Relaxed structures: Ir(111) on LaInO3(001) (orthorhombic perovskite structure)

The metal film is strained to fit the substrate, and the learned potential PET-MAD placed it. DFT then relaxed the substrate's upper half and the film's two nearest planes, with the rest of the film rigid.

The substrate's slab alone (24 In, 24 La and 72 O atoms), relaxed in r2SCAN+rVV10:
120
Lattice="5.9343 8.2191 0 -11.8685 8.2191 0 0 0 29.8143" pbc="T T F"
O -2.152 4.197 5.5
O -8.086 8.13 5.5
O -2.152 8.13 5.5
O 3.782 8.13 5.5
O -8.086 12.416 5.5
O -2.152 12.416 5.5
O 0.314 2.054 5.646
O -5.62 10.273 5.646
O 0.314 10.273 5.646
La -9.175 10.273 6.011
La -3.24 10.273 6.011
La 2.694 10.273 6.011
La -3.191 6.163 6.271
La 2.743 6.163 6.271
La -3.191 14.382 6.271
In -0.253 4.025 6.353
In -6.187 8.302 6.353
In -0.253 8.302 6.353
In 5.682 8.302 6.353
In -6.187 12.244 6.353
In -0.253 12.244 6.353
O -5.663 6.163 6.522
O 0.272 6.163 6.522
O -5.663 14.383 6.522
O -4.272 3.704 7.445
O 1.663 3.704 7.445
O -10.207 8.623 7.445
O -4.272 8.623 7.445
O 1.662 8.623 7.445
O -4.272 11.923 7.445
O -1.091 3.756 8.256
O -7.026 8.572 8.255
O -1.092 8.572 8.255
O 4.843 8.572 8.255
O -7.026 11.975 8.256
O -1.091 11.975 8.256
O -8.638 6.164 8.518
O -2.704 6.164 8.518
O 3.231 6.164 8.518
La 0.292 2.054 9.151
In -2.988 4.099 9.167
In 2.946 4.099 9.167
In -8.923 8.229 9.166
In -2.988 8.229 9.166
In 2.946 8.229 9.166
La -5.642 10.273 9.151
La 0.292 10.273 9.151
In -2.988 12.318 9.167
La -6.223 6.164 9.259
La -0.289 6.164 9.259
La -6.223 14.383 9.259
O -9.187 10.273 9.793
O -3.253 10.273 9.793
O 2.681 10.273 9.793
O -4.758 4.597 10.318
O 1.177 4.597 10.318
O -10.692 7.732 10.318
O -4.758 7.732 10.318
O 1.177 7.732 10.318
O -4.757 12.816 10.318
O -1.791 4.649 10.924
O -7.73 7.685 10.929
O -1.793 7.683 10.928
O 4.144 7.677 10.924
O -7.729 12.863 10.929
O -1.793 12.865 10.927
O -0.307 2.054 11.462
O -6.23 10.274 11.46
O -0.296 10.273 11.463
La -3.284 6.161 11.969
La 2.648 6.167 11.966
La -3.279 14.381 11.971
In -0.045 4.118 12.068
In -5.976 8.21 12.067
In -0.043 8.208 12.071
In 5.89 8.209 12.068
In -5.975 12.34 12.067
In -0.042 12.337 12.069
La -2.679 2.054 12.156
La -8.604 10.276 12.152
La -2.672 10.271 12.152
O -5.661 6.165 12.718
O 0.276 6.16 12.721
O -5.649 14.386 12.722
O -4.106 3.728 13.015
O 1.809 3.695 13.041
O -10.063 8.644 13.041
O -4.116 8.62 13.028
O 1.828 8.599 13.014
O -4.113 11.928 13.025
O -1.256 3.652 13.834
O -7.189 8.677 13.824
O -1.256 8.678 13.828
O 4.679 8.674 13.834
O -7.186 11.872 13.822
O -1.253 11.87 13.828
O -8.563 6.165 14.601
O -2.635 6.164 14.612
O 3.31 6.163 14.611
La 0.304 2.052 14.92
In -3.123 4.085 14.867
In 2.824 4.086 14.87
In -9.044 8.244 14.872
In -3.118 8.243 14.868
In 2.812 8.237 14.865
La -5.658 10.276 14.947
In -3.116 12.305 14.866
La -6.08 6.167 15.005
La -0.151 6.15 15.01
La 0.261 10.272 14.97
La -6.079 14.387 15.009
O -9.118 10.277 15.395
O -3.205 10.276 15.391
O 2.691 10.274 15.371
O -5.023 4.293 15.756
O 0.921 4.286 15.756
O -10.939 8.045 15.759
O -5.02 8.043 15.755
O 0.912 8.031 15.753
O -5.018 12.512 15.751

The substrate's slab alone (24 In, 24 La and 72 O atoms), relaxed in r2SCAN+rVV10:
120
Lattice="5.9343 8.2191 0 -11.8685 8.2191 0 0 0 29.8143" pbc="T T F"
O -2.152 4.197 5.5
O -8.086 8.13 5.5
O -2.152 8.13 5.5
O 3.782 8.13 5.5
O -8.086 12.416 5.5
O -2.152 12.416 5.5
O 0.314 2.054 5.646
O -5.62 10.273 5.646
O 0.314 10.273 5.646
La -9.175 10.273 6.011
La -3.24 10.273 6.011
La 2.694 10.273 6.011
La -3.191 6.163 6.271
La 2.743 6.163 6.271
La -3.191 14.382 6.271
In -0.253 4.025 6.353
In -6.187 8.302 6.353
In -0.253 8.302 6.353
In 5.682 8.302 6.353
In -6.187 12.244 6.353
In -0.253 12.244 6.353
O -5.663 6.163 6.522
O 0.272 6.163 6.522
O -5.663 14.383 6.522
O -4.272 3.704 7.445
O 1.663 3.704 7.445
O -10.207 8.623 7.445
O -4.272 8.623 7.445
O 1.662 8.623 7.445
O -4.272 11.923 7.445
O -1.091 3.756 8.256
O -7.026 8.572 8.255
O -1.092 8.572 8.255
O 4.843 8.572 8.255
O -7.026 11.975 8.256
O -1.091 11.975 8.256
O -8.638 6.164 8.518
O -2.704 6.164 8.518
O 3.231 6.164 8.518
La 0.292 2.054 9.151
In -2.988 4.099 9.167
In 2.946 4.099 9.167
In -8.923 8.229 9.166
In -2.988 8.229 9.166
In 2.946 8.229 9.166
La -5.642 10.273 9.151
La 0.292 10.273 9.151
In -2.988 12.318 9.167
La -6.223 6.164 9.259
La -0.289 6.164 9.259
La -6.223 14.383 9.259
O -9.187 10.273 9.793
O -3.253 10.273 9.793
O 2.681 10.273 9.793
O -4.758 4.597 10.318
O 1.177 4.597 10.318
O -10.692 7.732 10.318
O -4.758 7.732 10.318
O 1.177 7.732 10.318
O -4.757 12.816 10.318
O -1.777 4.656 10.916
O -7.711 7.67 10.916
O -1.776 7.67 10.916
O 4.158 7.67 10.916
O -7.711 12.876 10.916
O -1.777 12.876 10.916
O -0.306 2.054 11.456
O -6.24 10.273 11.456
O -0.306 10.273 11.456
La -3.263 6.164 11.991
La 2.671 6.164 11.991
La -3.263 14.383 11.991
La -2.687 2.054 12.109
In -0.031 4.105 12.081
In -5.965 8.223 12.081
In -0.031 8.223 12.081
In 5.903 8.223 12.081
La -8.621 10.273 12.109
La -2.687 10.273 12.109
In -5.965 12.324 12.081
In -0.031 12.324 12.081
O -5.671 6.164 12.75
O 0.264 6.164 12.75
O -5.671 14.383 12.75
O -4.069 3.749 12.997
O 1.865 3.749 12.997
O -10.004 8.578 12.997
O -4.069 8.578 12.997
O 1.865 8.578 12.997
O -4.069 11.969 12.997
O -1.318 3.703 13.796
O -7.252 8.624 13.796
O -1.318 8.624 13.796
O 4.616 8.624 13.796
O -7.252 11.922 13.796
O -1.318 11.922 13.796
O -8.637 6.163 14.741
O -2.703 6.163 14.741
O 3.231 6.163 14.741
In -3.229 4.026 14.898
In 2.706 4.026 14.898
In -9.163 8.3 14.899
In -3.229 8.3 14.899
In 2.706 8.3 14.899
In -3.229 12.245 14.898
La -6.165 6.163 14.987
La -0.231 6.163 14.987
La -6.165 14.383 14.987
La -0.28 2.054 15.23
La -6.214 10.273 15.23
La -0.28 10.273 15.23
O -2.658 2.054 15.601
O -8.593 10.273 15.601
O -2.658 10.273 15.601
O -5.129 4.192 15.75
O 0.805 4.192 15.75
O -11.063 8.134 15.751
O -5.129 8.134 15.751
O 0.805 8.134 15.751
O -5.129 12.412 15.75

The strained film alone (88 Ir atoms), relaxed in r2SCAN+rVV10:
88
Lattice="5.9343 8.2191 0 -11.8685 8.2191 0 0 0 29.8143" pbc="T T F"
Ir -0.012 0.182 18.112
Ir -1.63 2.424 18.112
Ir 1.067 2.798 18.112
Ir -5.946 4.292 18.112
Ir -3.249 4.665 18.112
Ir -0.551 5.039 18.112
Ir 2.146 5.413 18.112
Ir -7.565 6.533 18.112
Ir -4.867 6.907 18.112
Ir -2.17 7.281 18.112
Ir 0.528 7.654 18.112
Ir 3.225 8.028 18.112
Ir -9.183 8.775 18.112
Ir -6.486 9.149 18.112
Ir -3.788 9.522 18.112
Ir -1.091 9.896 18.112
Ir 1.607 10.269 18.112
Ir -8.104 11.39 18.112
Ir -5.407 11.764 18.112
Ir -2.709 12.137 18.112
Ir -7.025 14.005 18.112
Ir -4.328 14.379 18.112
Ir -3.086 3.064 20.257
Ir -0.389 3.437 20.257
Ir 2.309 3.811 20.257
Ir -4.705 5.305 20.257
Ir -2.007 5.679 20.257
Ir 0.69 6.052 20.257
Ir 3.388 6.426 20.257
Ir -9.02 7.173 20.257
Ir -6.323 7.547 20.257
Ir -3.626 7.92 20.257
Ir -0.928 8.294 20.257
Ir 1.769 8.667 20.257
Ir 4.466 9.041 20.257
Ir -10.639 9.415 20.257
Ir -7.942 9.788 20.257
Ir -5.244 10.162 20.257
Ir -2.547 10.535 20.257
Ir 0.151 10.909 20.257
Ir -6.863 12.403 20.257
Ir -4.165 12.777 20.257
Ir -1.468 13.151 20.257
Ir -5.784 15.019 20.257
Ir -0.225 1.831 22.416
Ir -4.541 3.699 22.416
Ir -1.844 4.073 22.416
Ir 0.854 4.447 22.416
Ir -6.159 5.941 22.416
Ir -3.462 6.315 22.416
Ir -0.765 6.688 22.416
Ir 1.933 7.062 22.416
Ir 4.63 7.435 22.416
Ir -10.475 7.809 22.416
Ir -7.778 8.183 22.416
Ir -5.08 8.556 22.416
Ir -2.383 8.93 22.416
Ir 0.314 9.303 22.416
Ir 3.012 9.677 22.416
Ir -9.396 10.424 22.416
Ir -6.699 10.798 22.416
Ir -4.001 11.171 22.416
Ir -1.304 11.545 22.416
Ir -8.317 13.039 22.416
Ir -5.62 13.413 22.416
Ir -2.922 13.786 22.416
Ir -0.045 0.212 24.63
Ir -1.664 2.454 24.63
Ir 1.034 2.828 24.63
Ir -5.98 4.322 24.63
Ir -3.282 4.696 24.63
Ir -0.585 5.069 24.63
Ir 2.113 5.443 24.63
Ir -7.598 6.564 24.63
Ir -4.901 6.937 24.63
Ir -2.203 7.311 24.63
Ir 0.494 7.684 24.63
Ir 3.192 8.058 24.63
Ir -9.216 8.805 24.63
Ir -6.519 9.179 24.63
Ir -3.822 9.552 24.63
Ir -1.124 9.926 24.63
Ir 1.573 10.3 24.63
Ir -8.137 11.42 24.63
Ir -5.44 11.794 24.63
Ir -2.743 12.168 24.63
Ir -7.058 14.035 24.63
Ir -4.361 14.409 24.63
